Relaxed surfaces of KBa3TeSiAl5O12 (P2)

Miller indices refer to the conventional cell with roughly a = 9.6 Å, b = 9.6 Å, c = 9.6 Å, beta = 90.2°. A slab's termination, or an adsorbate's site, needn't be the most stable one. Unless it was free, the lattice is the bulk crystal's, which may come from another functional.

A (011) slab (20 Al, 12 Ba, 4 K, 48 O, 4 Si and 4 Te atoms), relaxed in r2SCAN with the first 35 atoms held:
92
Lattice="9.5542 0 0 0.0342 13.4915 0 0 0 29.1155" pbc="T T F"
Ba 6.766 6.679 11.967
O 6.213 2.196 12.231
O 1.463 4.467 12.285
O 1.462 8.991 12.31
O 6.237 11.198 12.252
O 3.276 2.392 12.447
O 8.057 4.318 12.434
O 8.05 9.126 12.439
O 3.317 11.03 12.419
O 9.322 6.718 12.648
O 4.66 13.466 12.627
Al 4.765 1.665 13.026
Al 9.537 5.029 12.997
Al 9.541 8.384 12.988
Al 4.777 11.772 12.995
Te 9.554 13.244 14.47
Ba 2.754 3.995 14.646
K 7.64 2.732 14.657
O 0.198 4.676 14.685
Ba 2.717 9.682 14.656
Ba 7.462 10.604 14.66
O 4.894 11.401 14.688
O 4.835 1.984 14.775
O 0.072 8.722 14.774
Te 4.76 6.879 14.851
Si 4.743 1.65 16.37
Al 9.534 5.013 16.353
Si 9.537 8.4 16.374
Al 4.755 11.798 16.379
O 4.651 0.054 16.701
O 9.448 6.798 16.693
O 3.393 2.398 16.911
O 3.307 11.001 16.909
O 8.058 4.334 16.958
O 8.179 9.107 16.95
K 7.171 10.422 7.728
Ba 2.739 2.86 7.945
Ba 6.932 2.969 7.904
O 4.844 4.3 7.876
Ba 2.78 10.728 7.943
O 0.331 11.172 7.869
O 0.063 2.239 8.08
O 4.845 9.006 8.072
Te 4.84 0.146 8.235
Al 4.79 5.003 9.469
Al 0.061 11.708 9.469
Si 0.013 1.696 9.583
Si 4.803 8.434 9.556
O 9.509 0.056 9.817
O 4.754 6.782 9.783
O 3.296 4.295 10.139
O 3.418 9.05 10.25
O 8.117 11.104 10.202
O 8.182 2.291 10.279
O 6.277 4.423 10.271
O 1.544 11.223 10.337
O 1.374 2.219 10.371
O 6.134 8.898 10.435
K 2.273 6.708 11.083
Ba 7.022 13.422 11.08
Al 7.166 3.34 11.333
Al 2.377 3.377 11.306
Al 2.411 10.047 11.298
Al 7.164 10.08 11.253
Ba 2.109 13.428 11.752
O 6.074 2.19 17.09
O 1.293 9.022 17.091
O 6.249 11.248 17.13
O 1.447 4.482 17.159
K 1.947 13.446 17.197
Ba 6.87 6.602 17.52
Al 7.154 3.276 17.996
Al 2.275 3.187 18.068
Al 7.177 10.112 18.084
Al 2.284 10.161 18.069
O 1.35 1.904 18.698
Ba 6.632 0.005 18.779
O 7.978 2.027 18.818
O 6.132 4.417 18.833
O 6.144 8.909 18.839
O 1.383 11.339 18.95
Ba 1.595 6.339 19.109
O 3.167 4.196 19.21
Al 4.607 8.338 19.225
O 3.103 9.055 19.155
O 8.056 11.144 19.178
Al 4.646 4.94 19.345
O 4.524 6.647 19.461
Al 9.507 11.983 19.527
Al 9.489 1.857 19.686
O 9.209 0.083 20.028
Te 9.411 4.155 21.033

A (011) slab (20 Al, 12 Ba, 4 K, 48 O, 4 Si and 4 Te atoms), relaxed in r2SCAN with the first 39 atoms held:
92
Lattice="9.5542 0 0 0.0342 13.4915 0 0 0 29.3677" pbc="T T F"
O 6.213 2.196 12.102
O 6.237 11.198 12.123
O 1.463 4.467 12.156
O 1.462 8.991 12.18
O 3.276 2.392 12.318
O 8.057 4.318 12.305
O 8.05 9.126 12.31
O 3.317 11.03 12.29
O 9.322 6.718 12.519
O 4.66 13.466 12.497
Al 4.765 1.665 12.897
Al 9.537 5.029 12.868
Al 9.541 8.384 12.859
Al 4.777 11.772 12.866
Te 9.554 13.244 14.341
K 7.64 2.732 14.528
Ba 2.754 3.995 14.517
Ba 2.717 9.682 14.526
Ba 7.462 10.604 14.531
O 4.835 1.984 14.646
O 0.198 4.676 14.556
O 0.072 8.722 14.644
O 4.894 11.401 14.559
Te 4.76 6.879 14.722
Si 4.743 1.65 16.241
Al 9.534 5.013 16.223
Si 9.537 8.4 16.245
Al 4.755 11.798 16.25
O 4.651 0.054 16.572
O 9.448 6.798 16.564
O 3.393 2.398 16.781
O 8.058 4.334 16.829
O 8.179 9.107 16.821
O 3.307 11.001 16.78
O 6.093 2.189 16.99
O 1.47 4.463 16.964
O 1.341 8.974 16.954
O 6.244 11.217 16.976
K 1.88 13.426 17.32
O 4.712 6.874 8.825
Si 9.496 1.672 9.73
O 9.385 0.016 9.873
Al 4.616 5.428 9.939
Al 9.496 11.747 9.949
O 3.256 4.365 9.976
Si 4.612 7.961 10.048
O 3.373 9.007 10.051
O 7.98 11.041 10.057
O 8.098 2.312 10.165
O 1.482 11.206 10.263
O 1.309 2.174 10.376
O 6.101 4.618 10.368
O 6.002 8.771 10.404
K 1.712 6.674 10.554
Ba 6.83 13.467 10.933
Al 2.409 3.433 11.143
Al 2.44 9.999 11.143
Al 7.048 9.968 11.14
Al 7.069 3.446 11.191
O 4.366 6.777 11.189
Ba 2.118 13.463 11.84
Ba 6.752 6.646 12.149
Ba 6.917 6.629 17.627
Al 2.363 3.282 17.925
Al 7.097 3.338 17.898
Al 2.3 10.156 17.936
Al 7.189 10.123 17.962
Ba 1.949 6.575 18.543
Ba 6.782 13.455 18.65
O 1.468 2.114 18.802
O 6.171 4.493 18.815
O 6.163 8.967 18.791
O 1.373 11.177 18.934
O 7.985 2.389 19.041
O 3.221 4.278 19.075
O 3.16 9.06 19.05
O 8.024 11.131 19.055
Al 4.676 8.328 19.211
O 9.258 0.031 19.404
O 4.585 6.661 19.496
Al 9.531 1.741 19.669
Al 9.498 11.826 19.735
Al 4.736 4.862 19.766
Te 9.075 7.089 20.828
O 0.177 2.484 21.229
Te 4.489 12.711 21.214
Ba 2.761 2.557 21.259
Ba 7.579 3.877 21.31
O 4.918 4.119 21.302
Ba 2.012 10.156 21.427
O 0.071 11.306 21.382
K 7.342 10.199 21.509

A (110) slab (20 Al, 12 Ba, 4 K, 48 O, 4 Si and 4 Te atoms), relaxed in r2SCAN with the first 35 atoms held:
92
Lattice="9.549 0 0 -0.0342 13.4952 0 0 0 29.1647" pbc="T T F"
O 3.381 2.419 12.216
O 8.029 4.385 12.248
O 8.134 9.164 12.222
O 3.24 11.109 12.243
O 4.651 0.117 12.481
O 9.355 6.872 12.485
Si 4.74 1.72 12.797
Al 9.526 5.126 12.776
Si 9.498 8.471 12.793
Al 4.735 11.833 12.816
Te 9.515 0.254 14.266
O 4.829 2.04 14.399
O 0.092 8.784 14.392
Ba 7.504 2.952 14.513
Ba 2.609 3.869 14.503
O 0.072 4.733 14.474
Ba 2.82 9.578 14.514
K 7.511 10.833 14.517
O 4.817 11.442 14.485
Te 4.723 6.621 14.648
Al 9.469 8.497 16.139
Al 4.711 1.709 16.179
Al 9.498 5.108 16.164
Al 4.706 11.853 16.167
O 9.374 6.8 16.536
O 4.63 0.041 16.574
O 3.265 2.504 16.71
O 8.039 4.361 16.741
O 3.265 11.03 16.681
O 8.002 9.181 16.768
O 6.206 2.284 16.902
O 1.407 4.534 16.914
O 1.417 9.027 16.878
O 6.147 11.341 16.992
K 1.936 0.011 17.183
Te 4.595 11.26 8.429
O 4.721 6.935 9.116
Al 4.691 8.693 9.524
Al 4.702 5.322 9.599
O 9.408 13.461 9.743
Al 9.453 11.75 9.887
O 3.299 4.453 9.958
O 7.954 11.068 10.014
Al 9.471 1.651 10.064
O 7.952 2.356 10.104
O 1.48 2.241 10.221
O 1.403 11.13 10.205
O 6.13 4.671 10.258
K 1.756 6.741 10.319
Ba 6.577 13.313 10.328
O 3.212 8.765 10.38
O 6.12 8.819 10.507
Ba 2.621 13.335 10.711
Al 2.416 3.459 11.075
Al 7.052 3.469 11.107
Al 2.377 10.024 11.151
Al 7.052 10.104 11.155
Ba 6.659 6.821 11.888
O 6.211 11.36 12.034
O 6.061 2.321 12.063
O 1.431 4.508 12.052
O 1.286 9.064 12.152
Ba 6.845 6.747 17.47
Ba 7.391 0.019 17.59
Al 2.332 3.389 17.875
Al 7.141 3.397 17.912
Al 2.346 10.171 17.853
Al 7.095 10.185 17.855
Ba 2.157 6.762 18.089
O 1.347 2.29 18.822
O 6.123 9.027 18.819
O 8.183 2.313 18.851
O 3.225 4.467 18.94
O 6.212 4.527 18.858
O 3.371 9.096 18.883
O 1.465 11.172 18.969
O 8.043 11.16 18.974
O 4.705 6.869 19.347
O 9.473 0.102 19.395
Si 0.006 1.759 19.626
Si 4.75 8.508 19.592
Al 4.744 5.035 19.701
Al -0.01 11.816 19.713
Te 0.16 6.929 20.983
O 0.072 2.307 21.118
O 4.804 9.046 21.096
Ba 7.505 9.63 21.213
K 7.333 3.877 21.338
O 4.602 4.484 21.311
Ba 2.148 9.83 21.271
O -0.013 11.109 21.305
Ba 2.182 3.897 21.351

A (101) slab (20 Al, 12 Ba, 4 K, 48 O, 4 Si and 4 Te atoms), relaxed in r2SCAN with the first 40 atoms held:
92
Lattice="9.531 0 0 0 13.5322 0 0 0 29.4271" pbc="T T F"
K 1.923 13.462 11.986
O 1.478 4.405 12.244
O 6.237 11.166 12.243
O 6.202 2.259 12.289
O 1.471 9.021 12.312
O 3.282 2.526 12.4
O 8.05 9.248 12.367
O 8.069 4.324 12.459
O 3.317 11.009 12.516
O 4.684 13.513 12.63
O 9.359 6.755 12.651
Al 4.722 1.676 13.008
Al 0.016 5.067 13.009
Al 0.013 8.442 13.008
Al 4.735 11.827 13.028
Ba 2.808 9.518 14.642
O 4.871 2.103 14.701
Ba 7.487 2.889 14.657
O 0.119 4.664 14.714
Te 4.991 6.759 14.714
O 0.119 8.853 14.713
O 4.871 11.414 14.726
Te 9.217 13.525 14.714
Ba 2.808 4 14.785
Ba 7.487 10.629 14.77
Al 4.735 1.691 16.4
Al 0.013 5.075 16.419
Al 0.016 8.45 16.418
Al 4.722 11.841 16.419
O 4.684 0.004 16.797
O 9.359 6.762 16.776
O 3.317 2.509 16.911
O 8.069 9.193 16.968
O 3.282 10.992 17.027
O 8.05 4.27 17.06
O 1.471 4.497 17.115
O 6.202 11.258 17.138
O 6.237 2.352 17.185
O 1.478 9.113 17.184
K 1.923 0.055 17.441
Te 5.046 0.443 7.824
Ba 2.721 2.853 7.818
Ba 7.05 3.167 7.765
O 0.163 2.49 8.004
O 4.774 4.414 7.963
Al 0.003 1.817 9.574
Al 4.735 4.98 9.575
O 9.304 0.057 9.845
O 4.715 6.737 9.936
Al 4.718 8.419 10.027
Al 9.454 11.932 10.045
O 7.988 2.376 10.201
O 3.269 9.199 10.177
O 3.243 4.266 10.306
O 7.992 11.074 10.334
O 6.209 4.534 10.417
O 1.448 2.311 10.515
O 6.226 9.073 10.518
O 1.37 11.276 10.48
Ba 6.624 0.091 10.688
K 2.062 6.758 10.896
Si 2.364 3.362 11.339
Al 7.126 3.371 11.316
Al 2.367 10.152 11.316
Si 7.133 10.142 11.353
Ba 6.788 6.62 11.892
Ba 7.207 13.443 17.962
Al 2.396 3.401 18.111
Si 7.136 3.388 18.074
Si 2.36 10.147 18.087
Al 7.154 10.157 18.108
Ba 7.315 6.882 18.33
K 2.02 6.743 18.601
O 1.465 2.27 19.026
O 6.232 4.41 18.955
O 1.461 11.184 18.958
O 8.029 2.428 19.052
O 6.234 9.11 19.123
O 3.242 9.225 19.096
O 8.047 11.228 19.146
O 3.324 4.35 19.218
Al 9.522 1.674 19.443
Al 4.745 5.167 19.383
O 9.384 -0.001 19.573
O 4.796 6.835 19.587
Al 4.728 8.606 19.874
Al 0.034 11.768 19.871
Te 9.299 7.22 21.114
O 4.698 9.242 21.468
O 0.092 11.178 21.476
Ba 2.109 9.683 21.637
Ba 7.304 9.876 21.566

A (10-1) slab (20 Al, 12 Ba, 4 K, 48 O, 4 Si and 4 Te atoms), relaxed in r2SCAN with the first 38 atoms held:
92
Lattice="9.531 0 0 0 13.4838 0 0 0 29.3322" pbc="T T F"
O 3.282 4.431 12.134
O 3.317 8.942 12.149
O 8.069 2.257 12.23
O 8.05 11.14 12.178
O 1.478 2.472 12.311
O 6.237 9.215 12.306
O 6.202 4.32 12.401
O 1.471 11.085 12.405
O 0.119 0.002 12.572
O 4.871 6.732 12.556
Al 0.016 1.708 12.974
Al 4.722 5.039 12.983
Al 4.735 8.431 12.967
Al 0.013 11.781 12.983
Ba 6.832 2.949 14.615
K 1.923 9.473 14.602
Te 4.991 0.004 14.666
O 9.359 2.066 14.662
K 1.923 4.018 14.73
O 4.684 4.662 14.679
Te 9.217 6.746 14.666
O 4.684 8.829 14.654
Ba 6.832 10.542 14.717
O 9.359 11.425 14.67
Al 0.013 1.71 16.349
Al 4.722 8.452 16.349
Al 4.735 5.061 16.365
Al 0.016 11.784 16.358
O 0.119 0.005 16.76
O 4.871 6.759 16.776
O 1.471 2.406 16.927
O 6.202 9.171 16.932
O 6.237 4.276 17.027
O 1.478 11.019 17.022
O 8.069 11.234 17.102
O 8.05 2.351 17.154
O 3.317 4.549 17.183
O 3.282 9.061 17.198
Ba 7.012 4.202 7.849
O 9.242 4.674 7.92
K 3.613 9.872 8.096
Te 5.481 7.114 8.533
O 4.88 0.015 8.832
Al 0.079 4.981 9.549
Al 4.855 1.364 10.014
O 6.282 2.404 10.012
O 0.222 6.754 10.006
Al 0.098 8.444 10.028
O 1.566 9.283 10.015
Al 4.906 12.246 10.092
O 1.545 4.25 10.256
O 6.302 11.131 10.263
O 8.134 4.498 10.402
O 3.453 11.368 10.419
O 3.387 2.226 10.536
O 8.147 9.142 10.484
Ba 2.927 6.696 10.642
Ba 7.703 0.075 10.758
Al 7.129 3.368 11.245
O 5.185 0.092 11.261
Si 2.416 3.332 11.268
Si 7.117 10.144 11.272
Al 2.465 10.192 11.272
Ba 7.368 6.659 11.648
Ba 2.829 13.474 12.266
Ba 2.797 0.011 17.138
Ba 7.495 6.884 17.472
Al 2.459 3.281 18.078
Si 7.097 3.324 18.058
Al 7.123 10.145 18.107
Si 2.396 10.15 18.069
O 5.18 13.391 18.088
Ba 2.721 6.749 18.506
Ba 7.803 13.454 18.707
O 3.382 11.219 18.81
O 3.409 2.075 18.904
O 8.03 4.392 18.899
O 8.117 8.974 18.911
O 1.523 9.158 19.02
O 6.249 2.381 19.053
Al 4.889 1.243 19.238
O 1.525 4.275 19.212
Al 0.026 5.009 19.313
O 0.143 6.708 19.288
O 6.265 11.077 19.346
Al 4.845 12.118 19.31
Al 0.033 8.48 19.775
O 4.708 13.459 20.496
O 9.335 8.764 21.422
K 2.689 1.002 21.704
Ba 7.715 10.363 21.722
Te 9.234 13.27 21.662
